Relaxed structures from a DFT study of Zr on Mo's site beside an adatom of H in free-standing monolayer 2H-MoS2

They can include metastable forms and reference structures, such as a clean host or a free molecule. Learned potentials proposed many of the starting structures, and made any amorphous part.

A slab (HMo35S72Zr, charge -1), relaxed in HSE06:
109
Lattice="18.902 0 0 -9.451 16.3696 0 0 0 19" pbc="T T F"
S 6.304 1.817 7.348
S 9.449 1.818 7.349
S -0.001 1.94 7.303
S 4.725 4.55 7.348
S 7.874 4.546 7.348
S 1.583 4.583 7.345
S -3.152 7.286 7.346
S -0.001 7.29 7.344
S 3.149 7.286 7.343
S 6.299 7.273 7.349
S -4.717 9.997 7.346
S -1.572 10.005 7.344
S 1.572 10.005 7.343
S 4.716 9.995 7.347
S -3.138 12.724 7.344
S 0.001 12.728 7.343
S 3.14 12.726 7.348
S 6.276 12.701 7.349
S -7.77 15.399 7.302
S -4.689 15.449 7.345
S -1.566 15.454 7.343
S 1.563 15.456 7.347
S 4.686 15.454 7.349
S 3.151 1.818 7.362
S 12.594 1.818 7.357
S 15.744 1.829 7.371
S 11.023 4.547 7.351
S -1.586 4.582 7.351
S 14.171 4.552 7.354
S 9.449 7.273 7.351
S 12.6 7.275 7.351
S 7.871 9.998 7.357
S 11.027 9.997 7.355
S -6.276 12.705 7.352
S 9.456 12.721 7.371
S 7.786 15.408 7.356
Zr 0.053 0.029 8.899
Mo 15.665 0.005 8.912
Mo 4.731 2.731 8.895
Mo 7.876 2.728 8.895
Mo 11.019 2.729 8.899
Mo 14.165 2.736 8.905
Mo -1.597 2.781 8.905
Mo 1.594 2.784 8.898
Mo -3.158 5.481 8.899
Mo 0.001 5.484 8.897
Mo 3.155 5.479 8.894
Mo 6.3 5.456 8.895
Mo 9.448 5.455 8.897
Mo 12.596 5.459 8.898
Mo -4.723 8.186 8.897
Mo -1.575 8.194 8.895
Mo 1.574 8.194 8.894
Mo 4.72 8.184 8.896
Mo 7.873 8.178 8.899
Mo 11.025 8.179 8.899
Mo -6.283 10.895 8.899
Mo -3.142 10.908 8.895
Mo 0.001 10.913 8.893
Mo 3.142 10.907 8.896
Mo 6.28 10.892 8.904
Mo 9.452 10.9 8.905
Mo -7.841 13.595 8.905
Mo -4.701 13.628 8.897
Mo -1.567 13.635 8.894
Mo 1.566 13.636 8.896
Mo 4.704 13.629 8.899
Mo 7.837 13.563 8.912
Mo -6.242 16.357 8.898
Mo -3.128 16.362 8.894
Mo -0.003 16.366 8.896
Mo 3.122 16.362 8.904
S 3.155 1.821 10.432
S 6.304 1.817 10.441
S 9.445 1.817 10.444
S 12.586 1.82 10.449
S 15.742 1.843 10.445
S 7.873 4.545 10.442
S 11.021 4.548 10.445
S -1.584 4.589 10.449
S 1.586 4.587 10.447
S 4.725 4.55 10.441
S 14.17 4.559 10.447
S -3.15 7.29 10.447
S 0 7.292 10.445
S 3.148 7.286 10.445
S 6.296 7.271 10.444
S 9.449 7.27 10.445
S 12.601 7.275 10.445
S -4.713 9.997 10.447
S -1.57 10.006 10.444
S 1.57 10.005 10.444
S 4.708 9.99 10.449
S 7.87 9.99 10.449
S 11.033 9.992 10.447
S -6.268 12.703 10.449
S -3.135 12.723 10.445
S -0.001 12.726 10.444
S 3.134 12.722 10.446
S 9.467 12.712 10.446
S -4.684 15.449 10.447
S 7.786 15.408 10.423
S -1.567 15.452 10.445
S 1.554 15.452 10.449
S 0.005 1.949 10.496
S 6.261 12.69 10.459
S -7.759 15.399 10.497
S 4.669 15.447 10.459
H 7.411 15.188 11.698

A slab (HMo35S72Zr, charge -1), relaxed in HSE06:
109
Lattice="18.902 0 0 -9.451 16.3696 0 0 0 19" pbc="T T F"
S 0.006 1.929 7.711
S 7.784 15.4 7.712
S 3.156 1.819 7.788
S 6.305 1.818 7.764
S 9.452 1.817 7.754
S 12.6 1.816 7.753
S 15.755 1.817 7.767
S 4.729 4.549 7.761
S 7.878 4.546 7.755
S 11.028 4.546 7.752
S 14.178 4.549 7.753
S -1.581 4.578 7.752
S 1.587 4.577 7.759
S -3.15 7.287 7.75
S -0.001 7.289 7.751
S 3.15 7.286 7.752
S 6.301 7.275 7.755
S 9.453 7.274 7.755
S 12.603 7.275 7.754
S -4.72 10.002 7.758
S -1.578 10.01 7.754
S 1.569 10.007 7.751
S 4.716 9.998 7.752
S 7.876 9.999 7.761
S 11.03 10 7.765
S -6.292 12.715 7.778
S -3.154 12.734 7.767
S -0.007 12.731 7.754
S 3.138 12.726 7.751
S 6.28 12.706 7.759
S 9.454 12.727 7.788
S -7.771 15.399 7.754
S -4.706 15.461 7.777
S -1.57 15.456 7.758
S 1.565 15.454 7.75
S 4.696 15.45 7.752
Mo 3.207 0.01 9.343
Zr 18.897 0.003 9.293
Mo 4.738 2.736 9.316
Mo 7.883 2.73 9.304
Mo 11.027 2.728 9.299
Mo 14.174 2.73 9.3
Mo -1.59 2.775 9.304
Mo 1.601 2.777 9.314
Mo -3.154 5.477 9.3
Mo 0 5.481 9.303
Mo 3.158 5.48 9.305
Mo 6.306 5.459 9.303
Mo 9.454 5.455 9.3
Mo 12.602 5.456 9.299
Mo -4.722 8.185 9.303
Mo -1.576 8.195 9.301
Mo 1.573 8.195 9.301
Mo 4.722 8.187 9.302
Mo 7.876 8.179 9.303
Mo 11.028 8.178 9.305
Mo -6.287 10.893 9.316
Mo -3.147 10.911 9.309
Mo -0.003 10.915 9.302
Mo 3.141 10.91 9.301
Mo 6.284 10.895 9.305
Mo 9.45 10.899 9.317
Mo -4.716 13.636 9.326
Mo -1.572 13.639 9.309
Mo 1.566 13.637 9.301
Mo 4.704 13.629 9.303
Mo 7.847 13.594 9.314
Mo 11.044 13.588 9.343
Mo -3.126 16.368 9.315
Mo 0.002 16.366 9.303
Mo 3.131 16.362 9.3
Mo 6.252 16.359 9.304
S 9.457 1.819 10.849
S 12.599 1.817 10.846
S 15.749 1.821 10.84
S 7.882 4.549 10.849
S 11.029 4.545 10.846
S 14.177 4.55 10.846
S 6.3 7.276 10.849
S 9.452 7.269 10.849
S 12.604 7.27 10.849
S 3.164 1.85 10.866
S 6.318 1.825 10.858
S 0.001 1.942 10.9
S -1.585 4.582 10.852
S 1.585 4.589 10.856
S 4.733 4.562 10.854
S -3.149 7.284 10.851
S -0.001 7.291 10.852
S 3.15 7.29 10.853
S -4.712 9.989 10.859
S -1.572 10.005 10.854
S 1.57 10.007 10.851
S 4.712 9.997 10.853
S 7.866 9.99 10.854
S 11.03 9.986 10.859
S -6.272 12.684 10.878
S -3.138 12.725 10.863
S 0 12.728 10.854
S 3.136 12.725 10.852
S 6.27 12.702 10.856
S 9.43 12.704 10.867
S 7.77 15.398 10.899
S -4.669 15.46 10.878
S -1.556 15.456 10.859
S 1.568 15.454 10.851
S 4.69 15.451 10.852
S -7.675 15.346 11.027
H -8.874 16.049 11.289

A slab (HMo35S72Zr, charge -2, net moment 1 μB), relaxed in r2SCAN+rVV10:
109
Lattice="19.0338 0 0 -9.5169 16.4837 0 0 0 19" pbc="T T F"
S 12.681 1.831 7.349
S 15.859 1.87 7.336
S 4.698 15.533 7.321
S 1.561 15.552 7.349
S 3.162 1.824 7.403
S 6.337 1.825 7.375
S 9.507 1.827 7.359
S 0.003 1.912 7.362
S -1.586 4.612 7.369
S 1.592 4.606 7.379
S 4.752 4.577 7.38
S 7.923 4.577 7.368
S 11.098 4.582 7.357
S 14.274 4.597 7.354
S -3.168 7.342 7.362
S 0.003 7.342 7.37
S 3.171 7.337 7.375
S 6.34 7.326 7.377
S 9.512 7.327 7.37
S 12.69 7.332 7.363
S -4.749 10.072 7.367
S -1.581 10.076 7.367
S 1.586 10.075 7.372
S 4.754 10.072 7.381
S 7.926 10.073 7.387
S 11.105 10.074 7.378
S -6.328 12.802 7.385
S -3.165 12.813 7.37
S -0.002 12.812 7.364
S 3.168 12.808 7.374
S 6.345 12.803 7.406
S 9.51 12.826 7.423
S -7.859 15.519 7.377
S 7.854 15.507 7.402
S -4.737 15.555 7.381
S -1.587 15.557 7.363
Mo 15.756 0.03 8.837
Mo 4.758 2.746 8.937
Mo 7.929 2.743 8.921
Mo 11.098 2.746 8.906
Mo -1.606 2.797 8.932
Mo 1.597 2.798 8.948
Mo 14.27 2.762 8.9
Mo -3.177 5.52 8.918
Mo -0.001 5.524 8.931
Mo 3.173 5.516 8.934
Mo 6.342 5.493 8.929
Mo 9.515 5.491 8.919
Mo 12.687 5.498 8.913
Mo -4.753 8.244 8.921
Mo 4.754 8.242 8.934
Mo 7.928 8.236 8.932
Mo 11.106 8.236 8.924
Mo -1.585 8.253 8.925
Mo 1.584 8.253 8.931
Mo -6.325 10.972 8.933
Mo -3.162 10.984 8.927
Mo 0 10.989 8.927
Mo 3.163 10.984 8.934
Mo 6.329 10.972 8.949
Mo 9.521 10.97 8.944
Mo -4.735 13.72 8.938
Mo -1.579 13.728 8.924
Mo 1.576 13.73 8.92
Mo 4.742 13.725 8.933
Mo -3.154 16.472 8.93
Mo -0.004 16.476 8.914
Mo 3.139 16.469 8.896
Zr 0 0.002 9.006
Mo -7.892 13.69 8.962
Mo 7.91 13.684 9.001
Mo -6.293 16.467 8.953
S 12.686 1.827 10.449
S 15.854 1.824 10.445
S 3.173 1.834 10.49
S 6.351 1.827 10.483
S 9.521 1.828 10.468
S -1.602 4.617 10.483
S 1.591 4.622 10.496
S 4.758 4.581 10.487
S 7.933 4.573 10.476
S 11.104 4.572 10.466
S 14.272 4.581 10.466
S -3.173 7.336 10.48
S -0.004 7.344 10.488
S 3.169 7.338 10.491
S 6.342 7.32 10.486
S 9.52 7.316 10.479
S 12.693 7.32 10.474
S -4.743 10.062 10.486
S -1.582 10.075 10.485
S 1.579 10.077 10.49
S 4.742 10.063 10.497
S 7.928 10.055 10.497
S 11.116 10.054 10.487
S -6.306 12.784 10.503
S -3.153 12.809 10.488
S 0.002 12.818 10.482
S 3.156 12.82 10.486
S 6.298 12.784 10.518
S 9.538 12.777 10.507
S -4.713 15.552 10.498
S -1.572 15.559 10.481
S 1.577 15.564 10.471
S 4.732 15.582 10.452
S -0.006 1.966 10.56
S -7.81 15.503 10.569
S 7.946 15.429 10.786
H 8.829 14.866 11.679

A slab (HMo35S72Zr, charge -2, net moment 1 μB), relaxed in r2SCAN+rVV10:
109
Lattice="19.0338 0 0 -9.5169 16.4837 0 0 0 19" pbc="T T F"
S 3.168 1.826 7.424
S 6.344 1.823 7.407
S 9.517 1.824 7.403
S 12.689 1.823 7.407
S 15.866 1.826 7.423
S 0.001 1.935 7.369
S -1.591 4.612 7.401
S 1.592 4.612 7.402
S 4.753 4.578 7.402
S 7.928 4.572 7.396
S 11.106 4.572 7.396
S 14.281 4.578 7.402
S -3.168 7.34 7.4
S 0 7.344 7.403
S 3.168 7.34 7.401
S 6.333 7.32 7.394
S 9.517 7.321 7.391
S 12.701 7.32 7.394
S -4.748 10.076 7.411
S -1.582 10.079 7.409
S 1.583 10.079 7.408
S 4.749 10.076 7.411
S 7.905 10.06 7.379
S 11.13 10.059 7.379
S -6.332 12.808 7.44
S -3.165 12.814 7.418
S 0 12.815 7.411
S 3.164 12.814 7.417
S 6.331 12.808 7.438
S -7.838 15.502 7.395
S 7.839 15.503 7.395
S -4.728 15.551 7.417
S -1.578 15.557 7.408
S 1.578 15.557 7.408
S 4.728 15.551 7.416
S 9.517 12.834 7.488
Mo 9.517 5.49 8.946
Mo 7.922 8.231 8.943
Mo 11.112 8.231 8.943
Mo 9.518 10.929 8.899
Zr 0 0.007 8.984
Mo 4.761 2.749 8.961
Mo 7.932 2.744 8.955
Mo 11.102 2.744 8.955
Mo 14.273 2.749 8.96
Mo -1.6 2.802 8.965
Mo 1.601 2.802 8.966
Mo -3.174 5.517 8.958
Mo 0 5.523 8.96
Mo 3.174 5.517 8.958
Mo 6.343 5.493 8.952
Mo 12.692 5.493 8.951
Mo -4.753 8.242 8.958
Mo 4.753 8.242 8.958
Mo -1.584 8.252 8.963
Mo 1.584 8.252 8.963
Mo -6.329 10.975 8.975
Mo -3.162 10.984 8.971
Mo 0 10.988 8.969
Mo 3.162 10.984 8.971
Mo 6.33 10.976 8.975
Mo -7.89 13.712 9.025
Mo -4.735 13.724 8.985
Mo -1.578 13.729 8.971
Mo 1.578 13.729 8.97
Mo 4.735 13.724 8.984
Mo 7.889 13.712 9.023
Mo -6.287 16.476 8.978
Mo -3.15 16.474 8.968
Mo 0 16.477 8.963
Mo 3.151 16.474 8.967
Mo 6.288 16.477 8.977
S 3.174 1.844 10.512
S 6.35 1.834 10.515
S 9.517 1.832 10.512
S 12.684 1.833 10.514
S 15.859 1.843 10.511
S -1.594 4.619 10.52
S 1.594 4.619 10.52
S 4.759 4.584 10.51
S 7.932 4.579 10.505
S 11.102 4.579 10.505
S 14.275 4.584 10.51
S -3.172 7.336 10.518
S 0 7.341 10.521
S 3.172 7.336 10.518
S 6.345 7.322 10.507
S 9.517 7.322 10.494
S 12.689 7.321 10.507
S -4.748 10.059 10.525
S -1.581 10.071 10.527
S 1.581 10.071 10.527
S 4.749 10.06 10.525
S 7.941 10.062 10.499
S 11.095 10.062 10.501
S -3.152 12.809 10.534
S 0 12.814 10.528
S 3.152 12.809 10.533
S -4.716 15.563 10.537
S -1.573 15.563 10.526
S 1.574 15.563 10.525
S 4.717 15.563 10.536
S 0 1.954 10.573
S -6.302 12.784 10.552
S 6.302 12.785 10.551
S -7.82 15.545 10.592
S 7.821 15.545 10.59
S 9.515 12.943 10.699
H 9.506 13.971 11.631

A slab (HMo35S72Zr, charge -2, net moment 1 μB), relaxed in r2SCAN+rVV10:
109
Lattice="19.0338 0 0 -9.5169 16.4837 0 0 0 19" pbc="T T F"
S 0.009 1.935 7.71
S -3.17 7.334 7.75
S 3.177 7.334 7.75
S 1.583 10.074 7.749
S 4.753 10.065 7.749
S 3.164 12.813 7.749
S 7.845 15.509 7.709
S 1.58 15.562 7.748
S 4.733 15.556 7.749
S 3.18 1.83 7.781
S 6.351 1.83 7.762
S 9.522 1.828 7.752
S 12.694 1.828 7.751
S 15.869 1.828 7.763
S -1.588 4.606 7.751
S 1.6 4.607 7.756
S 4.765 4.578 7.759
S 7.938 4.577 7.753
S 11.109 4.576 7.75
S 14.282 4.577 7.752
S 0.003 7.336 7.75
S 6.348 7.324 7.752
S 9.522 7.322 7.753
S 12.695 7.324 7.753
S -4.75 10.068 7.757
S -1.584 10.077 7.753
S 7.935 10.069 7.758
S 11.108 10.069 7.762
S -6.331 12.802 7.773
S -3.173 12.82 7.765
S -0.003 12.816 7.752
S 6.326 12.794 7.755
S 9.522 12.815 7.78
S -7.825 15.508 7.753
S -4.734 15.565 7.772
S -1.577 15.563 7.756
Mo 3.232 0.012 9.343
Zr 19.031 0.001 9.295
Mo 7.941 2.747 9.308
Mo 11.109 2.744 9.303
Mo 14.279 2.745 9.305
Mo -1.598 2.789 9.309
Mo 1.615 2.792 9.317
Mo 4.77 2.752 9.32
Mo -3.171 5.51 9.306
Mo 0.004 5.516 9.308
Mo 3.181 5.514 9.309
Mo 6.352 5.496 9.307
Mo 9.524 5.491 9.304
Mo 12.695 5.492 9.304
Mo -4.752 8.238 9.308
Mo -1.583 8.247 9.306
Mo 1.588 8.247 9.305
Mo 4.76 8.241 9.305
Mo 7.934 8.235 9.306
Mo 11.108 8.234 9.308
Mo -6.329 10.97 9.319
Mo -3.165 10.986 9.313
Mo 0.002 10.988 9.306
Mo 3.168 10.984 9.304
Mo 6.331 10.972 9.308
Mo 9.519 10.977 9.319
Mo -4.746 13.729 9.327
Mo -1.58 13.731 9.312
Mo 1.583 13.731 9.305
Mo 4.741 13.722 9.306
Mo 7.905 13.69 9.315
Mo 11.121 13.68 9.343
Mo -3.147 16.481 9.319
Mo 0.006 16.48 9.306
Mo 3.159 16.475 9.304
Mo 6.301 16.472 9.307
S 6.362 1.837 10.868
S 9.527 1.829 10.859
S 12.693 1.828 10.856
S 15.863 1.83 10.853
S 0.006 1.946 10.908
S 3.188 1.859 10.878
S -1.591 4.61 10.864
S 1.599 4.617 10.867
S 4.768 4.59 10.863
S 7.94 4.58 10.859
S 11.109 4.575 10.857
S 14.28 4.577 10.857
S -3.169 7.332 10.863
S 0.003 7.338 10.862
S 3.177 7.338 10.863
S 6.347 7.325 10.859
S 9.521 7.318 10.859
S 12.696 7.319 10.86
S -4.743 10.057 10.868
S -1.578 10.073 10.863
S 1.585 10.074 10.86
S 4.75 10.064 10.862
S 7.926 10.06 10.862
S 11.107 10.057 10.868
S -6.314 12.774 10.886
S -3.158 12.813 10.872
S 0.004 12.814 10.862
S 3.163 12.812 10.861
S 6.317 12.791 10.865
S 9.499 12.794 10.877
S 7.832 15.505 10.906
S -4.7 15.565 10.886
S -1.564 15.563 10.867
S 1.582 15.562 10.861
S 4.728 15.556 10.862
S -7.736 15.456 11.031
H -8.942 16.161 11.291

A slab (HMo35S72Zr, net moment 1 μB), relaxed in r2SCAN+rVV10:
109
Lattice="19.0338 0 0 -9.5169 16.4837 0 0 0 19" pbc="T T F"
S 6.351 1.832 7.943
S 9.51 1.834 7.942
S 12.665 1.838 7.943
S 15.803 1.866 7.925
S 0.015 1.966 7.901
S -1.601 4.617 7.94
S 1.601 4.628 7.942
S 4.762 4.584 7.945
S 7.928 4.582 7.943
S 11.093 4.585 7.943
S 14.258 4.597 7.943
S -3.174 7.336 7.94
S 0 7.341 7.941
S 3.175 7.34 7.939
S 6.344 7.326 7.942
S 9.513 7.327 7.943
S 12.684 7.331 7.942
S -4.744 10.061 7.94
S -1.579 10.073 7.94
S 1.585 10.075 7.941
S 4.747 10.063 7.939
S 7.929 10.068 7.944
S 11.106 10.068 7.943
S -6.301 12.78 7.942
S -3.148 12.808 7.939
S 0.005 12.816 7.94
S 3.159 12.814 7.941
S 6.306 12.782 7.941
S -7.811 15.498 7.916
S 7.823 15.487 7.904
S -4.704 15.553 7.943
S -1.569 15.562 7.94
S 1.577 15.565 7.94
S 4.718 15.563 7.939
S 3.178 1.834 7.955
S 9.519 12.818 7.957
Zr 0.01 0 9.5
Mo 9.519 0 9.5
Mo 12.667 0.001 9.5
H 17.328 0.984 9.5
Mo 4.765 2.749 9.5
Mo -1.608 2.807 9.5
Mo 1.616 2.815 9.5
Mo 7.929 2.75 9.5
Mo 11.088 2.753 9.5
Mo 14.24 2.769 9.5
Mo -3.185 5.514 9.5
Mo -0.003 5.519 9.5
Mo 3.183 5.521 9.5
Mo 6.345 5.498 9.5
Mo 9.511 5.498 9.5
Mo 12.676 5.505 9.5
Mo -4.757 8.24 9.5
Mo -1.585 8.248 9.5
Mo 1.587 8.25 9.5
Mo 4.756 8.243 9.5
Mo 7.928 8.24 9.499
Mo 11.1 8.242 9.5
Mo -6.326 10.963 9.5
Mo -3.159 10.981 9.5
Mo 0.004 10.988 9.5
Mo 3.167 10.985 9.5
Mo 6.327 10.966 9.5
Mo 9.52 10.984 9.5
Mo -7.87 13.693 9.5
Mo -4.722 13.716 9.5
Mo -1.572 13.73 9.5
Mo 1.581 13.734 9.5
Mo 4.735 13.728 9.5
Mo 7.88 13.676 9.5
Mo -6.281 16.459 9.5
Mo -3.14 16.48 9.5
Mo 6.282 16.474 9.5
S 3.178 1.834 11.044
S 9.519 12.818 11.042
S 6.351 1.832 11.056
S 9.51 1.834 11.057
S 12.665 1.838 11.057
S 15.803 1.867 11.075
S 0.015 1.966 11.099
S -1.601 4.618 11.06
S 1.601 4.628 11.058
S 4.762 4.584 11.055
S 7.928 4.582 11.056
S 11.093 4.585 11.057
S 14.258 4.597 11.057
S -3.174 7.336 11.059
S 0 7.341 11.059
S 3.175 7.341 11.06
S 6.344 7.326 11.057
S 9.513 7.327 11.056
S 12.684 7.331 11.057
S -4.744 10.061 11.059
S -1.579 10.073 11.059
S 1.585 10.075 11.059
S 4.747 10.063 11.06
S 7.929 10.068 11.055
S 11.106 10.068 11.056
S -6.3 12.78 11.057
S -3.148 12.808 11.06
S 0.005 12.816 11.059
S 3.159 12.814 11.059
S 6.306 12.782 11.059
S -7.811 15.498 11.084
S 7.823 15.487 11.097
S -4.704 15.553 11.056
S -1.569 15.562 11.059
S 1.577 15.565 11.059
S 4.718 15.563 11.06

A slab (HMo35S72Zr, net moment 1 μB), relaxed in HSE06:
109
Lattice="18.902 0 0 -9.451 16.3696 0 0 0 19" pbc="T T F"
S 15.693 1.854 7.935
S 0.01 1.955 7.9
S -1.591 4.586 7.948
S -3.152 7.285 7.949
S 0 7.288 7.95
S 3.15 7.287 7.947
S -4.711 9.991 7.95
S -1.569 10.002 7.949
S 1.572 10.004 7.949
S 4.712 9.993 7.948
S -6.247 12.689 7.946
S -3.127 12.721 7.948
S 0.003 12.727 7.949
S 3.133 12.725 7.949
S 6.253 12.691 7.944
S -7.753 15.382 7.919
S 7.766 15.379 7.915
S -1.56 15.455 7.948
S 1.563 15.458 7.948
S 4.682 15.455 7.945
S 3.161 1.825 7.959
S 6.307 1.82 7.952
S 9.443 1.822 7.951
S 12.576 1.826 7.951
S 1.588 4.586 7.951
S 4.728 4.554 7.953
S 7.873 4.551 7.951
S 11.015 4.554 7.951
S 14.158 4.566 7.951
S 6.299 7.276 7.951
S 9.446 7.277 7.952
S 12.595 7.281 7.951
S 7.874 10 7.953
S 11.027 9.999 7.951
S 9.454 12.737 7.973
S -4.677 15.451 7.951
Zr 0.029 0.018 9.5
Mo 9.451 0 9.5
Mo 12.576 0.001 9.499
H 17.204 0.974 9.502
Mo 4.734 2.733 9.5
Mo 7.875 2.733 9.5
Mo 11.01 2.735 9.5
Mo -1.603 2.79 9.5
Mo 1.61 2.781 9.5
Mo 14.14 2.751 9.5
Mo -3.163 5.476 9.5
Mo -0.004 5.478 9.5
Mo 3.158 5.482 9.5
Mo 6.301 5.461 9.5
Mo 9.444 5.461 9.5
Mo 12.588 5.467 9.5
Mo -4.725 8.183 9.5
Mo -1.575 8.191 9.5
Mo 1.575 8.191 9.5
Mo 4.721 8.185 9.5
Mo 7.872 8.185 9.5
Mo 11.022 8.186 9.5
Mo -6.283 10.888 9.5
Mo -3.137 10.906 9.5
Mo 0.002 10.912 9.5
Mo 3.142 10.909 9.5
Mo 6.282 10.892 9.5
Mo 9.453 10.908 9.5
Mo -7.792 13.591 9.5
Mo -4.69 13.623 9.5
Mo -1.562 13.637 9.5
Mo 1.568 13.639 9.499
Mo 4.698 13.633 9.499
Mo 7.802 13.581 9.5
Mo -6.241 16.363 9.5
Mo -3.12 16.365 9.5
Mo 6.232 16.362 9.5
S 3.161 1.825 11.041
S 6.308 1.82 11.048
S 9.443 1.822 11.049
S 12.576 1.826 11.048
S 1.588 4.586 11.049
S 4.728 4.554 11.047
S 7.873 4.551 11.049
S 11.015 4.553 11.049
S 14.158 4.566 11.049
S 6.298 7.276 11.049
S 9.446 7.277 11.048
S 12.595 7.281 11.05
S 7.873 10 11.048
S 11.027 9.999 11.049
S 9.454 12.737 11.027
S -4.677 15.451 11.049
S 15.692 1.854 11.064
S 0.009 1.955 11.1
S -1.591 4.586 11.052
S -3.152 7.285 11.051
S 0 7.288 11.051
S 3.15 7.288 11.053
S -4.711 9.991 11.051
S -1.568 10.003 11.051
S 1.572 10.004 11.051
S 4.712 9.993 11.052
S -6.247 12.689 11.054
S -3.126 12.721 11.052
S 0.003 12.727 11.051
S 3.133 12.726 11.051
S 6.253 12.692 11.055
S -7.753 15.382 11.08
S 7.765 15.379 11.085
S -1.56 15.455 11.052
S 1.563 15.458 11.051
S 4.682 15.456 11.053

A slab (HMo35S72Zr, charge +2, net moment 3 μB), relaxed in rev-vdW-DF2:
109
Lattice="19.0201 0 0 -9.5101 16.4719 0 0 0 19" pbc="T T F"
S 3.173 1.832 7.304
S 6.348 1.833 7.29
S 9.507 1.831 7.29
S 12.666 1.832 7.301
S 15.837 1.835 7.312
S 0.002 1.969 7.265
S -1.603 4.63 7.288
S 1.599 4.635 7.285
S 4.761 4.581 7.29
S 7.925 4.575 7.29
S 11.088 4.575 7.292
S 14.251 4.581 7.293
S -3.176 7.335 7.287
S -0.001 7.343 7.287
S 3.173 7.337 7.288
S 6.339 7.318 7.29
S 9.506 7.315 7.292
S 12.675 7.318 7.287
S -4.746 10.054 7.287
S -1.581 10.069 7.287
S 1.583 10.07 7.29
S 4.746 10.055 7.295
S 7.92 10.053 7.301
S 11.093 10.052 7.293
S -6.302 12.769 7.289
S -3.151 12.8 7.287
S 0.002 12.808 7.29
S 3.156 12.803 7.3
S 6.301 12.764 7.3
S 9.508 12.798 7.312
S -7.804 15.489 7.265
S -4.697 15.539 7.285
S 4.695 15.547 7.3
S -1.57 15.551 7.288
S 1.57 15.555 7.295
S 7.816 15.494 7.354
Zr 0.058 0.033 8.853
Mo 6.368 -0.001 8.861
Mo 9.506 0.001 8.865
Mo 12.645 0 8.877
Mo 15.733 0.002 8.887
Mo 4.759 2.748 8.86
Mo 7.928 2.746 8.861
Mo 11.083 2.747 8.866
Mo -1.605 2.821 8.864
Mo 1.604 2.828 8.861
Mo 14.252 2.754 8.87
Mo -0.002 5.522 8.861
Mo 3.183 5.515 8.861
Mo 6.342 5.493 8.861
Mo 9.506 5.488 8.862
Mo 12.671 5.495 8.862
Mo 15.832 5.514 8.862
Mo -1.587 8.247 8.861
Mo 1.585 8.247 8.863
Mo 4.754 8.232 8.865
Mo 7.92 8.224 8.866
Mo 11.094 8.226 8.862
Mo 14.261 8.234 8.861
Mo -3.162 10.974 8.861
Mo 0 10.981 8.863
Mo 3.162 10.973 8.869
Mo 6.323 10.951 8.877
Mo 9.511 10.966 8.87
Mo 12.691 10.954 8.862
Mo 7.868 13.624 8.887
Mo -7.87 13.671 8.864
Mo -4.729 13.709 8.861
Mo -1.576 13.722 8.863
Mo 1.574 13.724 8.869
Mo 4.732 13.714 8.877
Mo -6.259 16.447 8.861
S 3.174 1.832 10.417
S 6.347 1.833 10.431
S 9.503 1.833 10.438
S 12.659 1.842 10.441
S 15.836 1.858 10.434
S -1.601 4.632 10.436
S 1.599 4.634 10.436
S 4.761 4.58 10.431
S 7.924 4.575 10.433
S 11.087 4.579 10.434
S 14.25 4.59 10.435
S -3.176 7.336 10.434
S -0.002 7.342 10.435
S 3.171 7.333 10.437
S 6.338 7.313 10.438
S 9.509 7.312 10.434
S 12.676 7.319 10.435
S 4.738 10.045 10.444
S 7.924 10.042 10.441
S 11.1 10.046 10.435
S -4.744 10.054 10.434
S -1.583 10.067 10.436
S 1.578 10.067 10.439
S -6.299 12.769 10.436
S -3.152 12.799 10.435
S -0.003 12.805 10.439
S 3.147 12.798 10.443
S 9.526 12.785 10.434
S -4.697 15.54 10.436
S 7.823 15.498 10.4
S -1.574 15.551 10.437
S 1.558 15.553 10.444
S 0.005 1.969 10.459
S 6.289 12.753 10.461
S -7.803 15.492 10.459
S 4.678 15.542 10.461
H 7.571 15.351 11.735
